Relaxed structures from a DFT study of Si on Zn's site next to a vacancy of Zn in ZnO (P63mc)

They can include metastable forms, forms that only their symmetry keeps from distorting, and reference structures, such as a clean host or a free molecule. Many lattices were held, and may come from another functional. Learned potentials proposed many of the starting structures, and made any amorphous part.

A supercell with the defect (70 O, 1 Si and 68 Zn atoms, charge +2, net moment 2 μB), relaxed in HSE06:
139
Lattice="0 11.2078 -5.2115 8.0885 -8.4059 -5.2115 -8.0885 -8.4059 -5.2115" pbc="T T T"
O 0.001 -9.34 -13.665
O -0.001 -3.759 -13.662
Zn -0.04 -7.504 -13.016
Zn -1.629 -4.659 -13.015
Zn 1.618 -4.645 -13.048
Zn -3.234 -1.854 -13.032
Zn 0.002 -1.885 -13.026
Zn 3.233 -1.885 -13.026
O -3.217 -7.484 -11.055
O 0.018 -7.471 -11.072
O 3.218 -7.471 -11.072
O 1.618 -4.698 -11.096
O -0.004 -1.878 -11.052
O 3.239 -1.878 -11.053
O 0.028 -13.134 -11.047
O -1.601 -10.29 -11.045
O 1.618 -10.291 -11.049
O -1.623 -4.663 -11.044
O -3.261 -1.828 -11.044
O -1.667 0.932 -11.046
O 1.618 0.933 -11.043
O 4.902 0.933 -11.046
O -5.112 1.089 -10.915
Zn 0.008 -14.989 -10.427
Zn -1.606 -12.163 -10.422
Zn 1.617 -12.148 -10.393
Zn 0.005 -9.343 -10.413
Zn -1.608 -6.533 -10.431
Zn 1.618 -6.536 -10.395
Zn -3.236 -3.717 -10.434
Zn 0.01 -3.744 -10.423
Zn 3.225 -3.744 -10.423
Zn -4.873 -0.951 -10.414
Zn -1.609 -0.943 -10.418
Zn 1.618 -0.944 -10.433
Zn 4.844 -0.942 -10.418
Si -6.47 1.875 -10.362
Zn -3.226 1.896 -10.402
Zn -0.012 1.862 -10.433
Zn 3.247 1.862 -10.433
Zn 6.461 1.896 -10.403
O -6.471 1.799 -8.686
O -4.63 -6.412 -8.552
O -1.607 -6.535 -8.45
O 4.842 -6.535 -8.45
O -6.471 -3.722 -8.461
O -4.854 -0.935 -8.453
O 1.618 -0.942 -8.458
O -4.852 4.647 -8.45
O -1.604 -12.158 -8.449
O 1.618 -12.152 -8.432
O -3.233 -9.363 -8.42
O -0.001 -9.34 -8.439
O 3.236 -9.34 -8.439
O 1.618 -6.529 -8.433
O -3.238 -3.739 -8.446
O 0.006 -3.739 -8.45
O 3.229 -3.739 -8.45
O 6.473 -3.739 -8.446
O -1.62 -0.939 -8.444
O 4.856 -0.939 -8.445
O -3.252 1.871 -8.447
O -0.014 1.873 -8.45
O 3.25 1.873 -8.45
O 6.488 1.871 -8.448
O -1.623 4.682 -8.444
O 1.618 4.688 -8.444
O 4.859 4.682 -8.444
Zn -4.916 -10.201 -7.887
Zn 1.618 0.927 -7.879
Zn -1.604 -10.301 -7.82
Zn 1.618 -10.28 -7.81
Zn 4.839 -10.301 -7.82
Zn -3.152 -7.528 -7.803
Zn 0.013 -7.475 -7.807
Zn 3.223 -7.475 -7.807
Zn -1.602 -4.662 -7.814
Zn 1.618 -4.659 -7.788
Zn 4.837 -4.662 -7.814
Zn -4.864 -4.581 -7.782
Zn -6.471 -1.855 -7.804
Zn -3.222 -1.868 -7.809
Zn 0.007 -1.871 -7.813
Zn 3.228 -1.87 -7.813
Zn 6.457 -1.867 -7.809
Zn -4.813 0.902 -7.805
Zn -1.619 0.925 -7.828
Zn 4.854 0.925 -7.828
Zn -3.224 3.747 -7.803
Zn 0.001 3.749 -7.842
Zn 3.235 3.749 -7.842
Zn -1.619 6.552 -7.821
Zn 1.618 6.559 -7.842
O 1.618 0.947 -5.887
O -0.004 3.747 -5.851
O 3.238 3.747 -5.851
O -3.244 -7.479 -5.849
O -0.008 -7.475 -5.833
O 3.243 -7.475 -5.833
O 6.48 -7.479 -5.849
O -4.882 -4.728 -5.836
O -1.619 -4.664 -5.836
O 1.618 -4.659 -5.809
O 4.854 -4.664 -5.836
O -3.253 -1.884 -5.834
O -0.005 -1.859 -5.839
O 3.241 -1.859 -5.839
O -1.636 0.921 -5.844
O -3.23 3.743 -5.832
O -1.593 6.579 -5.833
O 1.618 6.559 -5.848
O 0.259 9.495 -5.704
O -6.471 -7.757 -5.54
Zn 0.006 1.857 -5.336
Zn 3.229 1.858 -5.336
Zn -4.861 -6.583 -5.215
Zn -1.612 -6.524 -5.208
Zn 1.618 -6.537 -5.215
Zn 4.848 -6.524 -5.208
Zn -3.247 -3.757 -5.21
Zn -0.002 -3.717 -5.191
Zn 3.237 -3.717 -5.191
Zn -1.625 -0.952 -5.213
Zn 4.86 -0.952 -5.213
Zn -4.858 -0.938 -5.201
Zn 1.618 -0.91 -5.185
Zn -3.245 1.873 -5.22
Zn -1.617 4.689 -5.222
Zn 1.617 4.673 -5.243
Zn 0.02 7.456 -5.203
O 1.618 -0.915 -3.264
O -0.223 1.995 -3.34
O -3.249 -3.752 -3.238
O -0.01 -3.694 -3.19
O 3.245 -3.694 -3.19
O -1.62 -0.957 -3.209
Zn 0.063 -1.795 -2.675
Zn -1.701 0.877 -2.592
Zn 0.011 3.825 -2.571
